Relaxed crystal structures

SrIrO3 (Pnma), relaxed in r2SCAN:
{"group": "Pnma", "cell": {"a": 5.594, "b": 7.883, "c": 5.581}, "sites": [["Sr", "4c", 0.0381, 0.25, 0.4932], ["Ir", "4a", 0, 0, 0], ["O", "4c", 0.4874, 0.25, 0.5751], ["O", "8d", 0.208, 0.5385, 0.7078]]}

Y2IrO6 (P21/c), relaxed in r2SCAN:
{"group": "P2_1/c", "cell": {"a": 5.304, "b": 5.824, "c": 8.869, "beta": 121.13}, "sites": [["Y", "4e", 0.2963, 0.0884, 0.7573], ["Ir", "2a", 0, 0, 0], ["O", "4e", 0.0809, 0.0678, 0.2321], ["O", "4e", 0.2326, 0.7229, 0.0841], ["O", "4e", 0.3506, 0.1664, 0.0524]]}

Ca2MgIrO6 (P21/c), relaxed in r2SCAN:
{"group": "P2_1/c", "cell": {"a": 5.384, "b": 5.546, "c": 9.377, "beta": 125.02}, "sites": [["Ca", "4e", 0.2614, 0.0548, 0.7486], ["Mg", "2a", 0, 0, 0], ["Ir", "2d", 0.5, 0, 0.5], ["O", "4e", 0.1688, 0.0263, 0.258], ["O", "4e", 0.2554, 0.6961, 0.0445], ["O", "4e", 0.3565, 0.214, 0.0487]]}

Ca2ZnIrO6 (P21/c), relaxed in r2SCAN:
{"group": "P2_1/c", "cell": {"a": 5.386, "b": 5.594, "c": 9.376, "beta": 125.21}, "sites": [["Ca", "4e", 0.2631, 0.0604, 0.7484], ["Zn", "2a", 0, 0, 0], ["Ir", "2d", 0.5, 0, 0.5], ["O", "4e", 0.1618, 0.0303, 0.2579], ["O", "4e", 0.2557, 0.6913, 0.047], ["O", "4e", 0.3659, 0.2133, 0.0523]]}

La2Ir2O7 (Fd-3m), relaxed in r2SCAN:
{"group": "Fd-3m", "origin": 2, "cell": {"a": 10.495}, "sites": [["La", "16c", 0, 0, 0], ["Ir", "16d", 0.5, 0.5, 0.5], ["O", "8a", 0.125, 0.125, 0.125], ["O", "48f", 0.4214, 0.125, 0.125]]}

La2Ir2O7 (Fd-3m), relaxed in PBEsol:
{"group": "Fd-3m", "origin": 2, "cell": {"a": 10.427}, "sites": [["La", "16c", 0, 0, 0], ["Ir", "16d", 0.5, 0.5, 0.5], ["O", "8a", 0.125, 0.125, 0.125], ["O", "48f", 0.4209, 0.125, 0.125]]}

Sr2Ir3O8 (C2/m), relaxed in r2SCAN:
{"group": "C2/m", "cell": {"a": 11.358, "b": 6.361, "c": 5.391, "beta": 110.76}, "sites": [["Sr", "4i", 0.2801, 0, 0.8325], ["Ir", "2a", 0, 0, 0], ["Ir", "4h", 0, 0.2546, 0.5], ["O", "4i", 0.0918, 0, 0.4088], ["O", "4i", 0.4013, 0, 0.5409], ["O", "8j", 0.097, 0.2189, 0.8868]]}

La2MgIrO6 (P21/c), relaxed in r2SCAN:
{"group": "P2_1/c", "cell": {"a": 5.542, "b": 5.593, "c": 9.793, "beta": 124.97}, "sites": [["La", "4e", 0.2549, 0.0428, 0.7489], ["Mg", "2a", 0, 0, 0], ["Ir", "2d", 0.5, 0, 0.5], ["O", "4e", 0.1701, 0.0177, 0.2492], ["O", "4e", 0.2556, 0.7054, 0.0426], ["O", "4e", 0.3403, 0.2126, 0.0439]]}

La2MgIrO6 (P21/c), relaxed in PBEsol:
{"group": "P2_1/c", "cell": {"a": 5.536, "b": 5.615, "c": 9.625, "beta": 125.23}, "sites": [["La", "4e", 0.2593, 0.0456, 0.7495], ["Mg", "2a", 0, 0, 0], ["Ir", "2d", 0.5, 0, 0.5], ["O", "4e", 0.1695, 0.0179, 0.2519], ["O", "4e", 0.2555, 0.7074, 0.0445], ["O", "4e", 0.3401, 0.213, 0.0451]]}
